Relaxed structures: Fm-3m CaS(100) on P-3m1 Pr2O2S(01-11)

4 cells of CaS(100) on 2 of Pr2O2S(01-11), with [011] along [2-1-10]; the film is strained by −0.6% and −4.4% in the plane and +1.0% along its normal. The learned potential PET-MAD placed the film on the substrate, for up to three pairs of terminations. DFT then relaxed up to 6 Å on each side of the interface, with the rest of the substrate held and the rest of the film rigid, and the same atoms of each slab alone.

The interface (28 Ca, 24 O, 24 Pr and 40 S atoms), relaxed in r2SCAN+rVV10:
116
Lattice="3.9969 0 0 0 15.3758 0 0 0 50.4" pbc="T T F"
O 3.994 3.482 6.912
O 1.995 11.17 6.912
S 3.995 0.071 7.518
Pr 1.994 2.394 7.475
S 1.996 7.759 7.518
Pr 3.992 10.082 7.475
Pr 3.994 5.55 7.894
Pr 1.996 13.238 7.894
O 1.998 4.513 8.662
O 3.996 12.2 8.662
O 1.997 1.885 9.83
O 3.995 9.573 9.83
Pr 3.994 0.79 10.577
Pr 1.996 8.478 10.577
S 3.995 6.246 10.772
S 1.996 13.934 10.772
Pr 1.998 4.01 10.969
Pr 3.996 11.698 10.969
O 0 2.922 11.714
O 1.998 10.61 11.714
O 0 0.299 12.976
O 1.998 7.987 12.976
Pr 0 6.911 13.725
Pr 1.998 14.599 13.725
S 1.998 4.675 13.89
S 0 12.363 13.89
Pr 0 2.439 14.055
Pr 1.998 10.127 14.055
O 1.998 1.364 14.804
O 0 9.052 14.804
O 0 6.429 16.066
O 1.998 14.117 16.066
Pr 1.998 5.353 16.816
Pr 0 13.041 16.816
S 0 3.117 16.981
S 1.998 10.805 16.981
Pr 1.998 0.881 17.145
Pr 0 8.569 17.145
O 1.998 7.493 17.895
O 0 15.181 17.895
O 2.049 4.883 19.16
O 3.946 12.571 19.16
Pr 0.048 3.8 19.898
Pr 1.95 11.488 19.898
S 2 1.567 20.096
S 3.995 9.255 20.096
Pr 2.066 7.021 20.254
Pr 3.929 14.709 20.254
O 0.083 5.944 20.991
O 1.915 13.632 20.991
O 0.122 3.29 22.208
O 1.876 10.978 22.208
Pr 2.043 2.265 23.015
Pr 3.952 9.953 23.015
Pr 0.269 5.434 23.313
S 2.196 7.686 23.258
Pr 1.729 13.122 23.313
S 3.799 15.374 23.258
O 2.303 4.36 23.999
O 3.692 12.048 23.999
S 1.02 2.118 26.05
S 0.977 9.806 26.051
Ca 3.167 0.184 26.173
Ca 2.799 4.094 26.241
Ca 2.827 7.872 26.173
Ca 3.195 11.782 26.241
S 0.773 5.992 26.296
S 1.224 13.68 26.296
Ca 1.002 2.139 29.039
Ca 0.994 9.827 29.039
S 3.034 0.232 29.054
S 2.965 4.055 29.085
Ca 0.948 5.991 29.09
S 2.959 7.92 29.054
S 3.028 11.743 29.085
Ca 1.049 13.679 29.09
Ca 2.997 0.22 31.925
S 0.998 2.142 31.925
Ca 2.997 4.064 31.925
S 0.998 5.986 31.925
Ca 2.997 7.908 31.925
S 0.998 9.83 31.925
Ca 2.997 11.752 31.925
S 0.998 13.674 31.925
S 2.997 0.22 34.796
Ca 0.998 2.142 34.796
S 2.997 4.064 34.796
Ca 0.998 5.986 34.796
S 2.997 7.908 34.796
Ca 0.998 9.83 34.796
S 2.997 11.752 34.796
Ca 0.998 13.674 34.796
Ca 2.997 0.22 37.667
S 0.998 2.142 37.667
Ca 2.997 4.064 37.667
S 0.998 5.986 37.667
Ca 2.997 7.908 37.667
S 0.998 9.83 37.667
Ca 2.997 11.752 37.667
S 0.998 13.674 37.667
S 2.999 0.222 40.512
Ca 1.002 2.144 40.544
S 2.999 4.066 40.512
Ca 1.002 5.988 40.544
S 2.999 7.91 40.512
Ca 1.002 9.832 40.544
S 2.999 11.753 40.512
Ca 1.002 13.676 40.544
Ca 2.999 0.219 43.331
Ca 2.999 4.063 43.331
Ca 2.999 7.907 43.331
Ca 2.999 11.751 43.331
S 1.001 2.142 43.416
S 1.001 5.986 43.416
S 1.001 9.83 43.416
S 1.001 13.674 43.416

The strained slab of Fm-3m CaS(100) alone (28 Ca and 28 S atoms), relaxed in r2SCAN+rVV10:
56
Lattice="3.9969 0 0 0 15.3758 0 0 0 30.24" pbc="T T F"
S 0.999 2.154 6.5
S 0.999 5.998 6.5
S 0.999 9.842 6.5
S 0.999 13.686 6.5
Ca 2.997 0.232 6.596
Ca 2.997 4.076 6.596
Ca 2.997 7.92 6.595
Ca 2.997 11.764 6.595
S 2.996 0.233 9.398
Ca 0.998 2.155 9.376
S 2.997 4.077 9.398
Ca 0.998 5.999 9.376
S 2.997 7.92 9.398
Ca 0.998 9.843 9.376
S 2.996 11.765 9.398
Ca 0.998 13.687 9.376
Ca 2.997 0.234 12.248
S 0.998 2.156 12.248
Ca 2.997 4.077 12.248
S 0.998 5.999 12.248
Ca 2.997 7.921 12.248
S 0.998 9.843 12.248
Ca 2.997 11.765 12.248
S 0.998 13.687 12.248
S 2.997 0.234 15.118
Ca 0.998 2.156 15.118
S 2.997 4.077 15.118
Ca 0.998 5.999 15.118
S 2.997 7.921 15.118
Ca 0.998 9.843 15.118
S 2.997 11.765 15.118
Ca 0.998 13.687 15.118
Ca 2.997 0.234 17.989
S 0.998 2.156 17.989
Ca 2.997 4.077 17.989
S 0.998 5.999 17.989
Ca 2.997 7.921 17.989
S 0.998 9.843 17.989
Ca 2.997 11.765 17.989
S 0.998 13.687 17.989
S 2.999 0.235 20.834
S 2.999 4.079 20.834
S 2.999 7.923 20.834
S 2.999 11.767 20.834
Ca 1.002 2.157 20.866
Ca 1.002 6.001 20.866
Ca 1.002 9.845 20.866
Ca 1.002 13.689 20.866
Ca 2.999 0.233 23.653
S 1.001 2.155 23.739
Ca 2.999 4.077 23.653
S 1.001 5.999 23.739
Ca 2.999 7.921 23.653
S 1.001 9.843 23.739
Ca 2.999 11.765 23.653
S 1.001 13.687 23.739
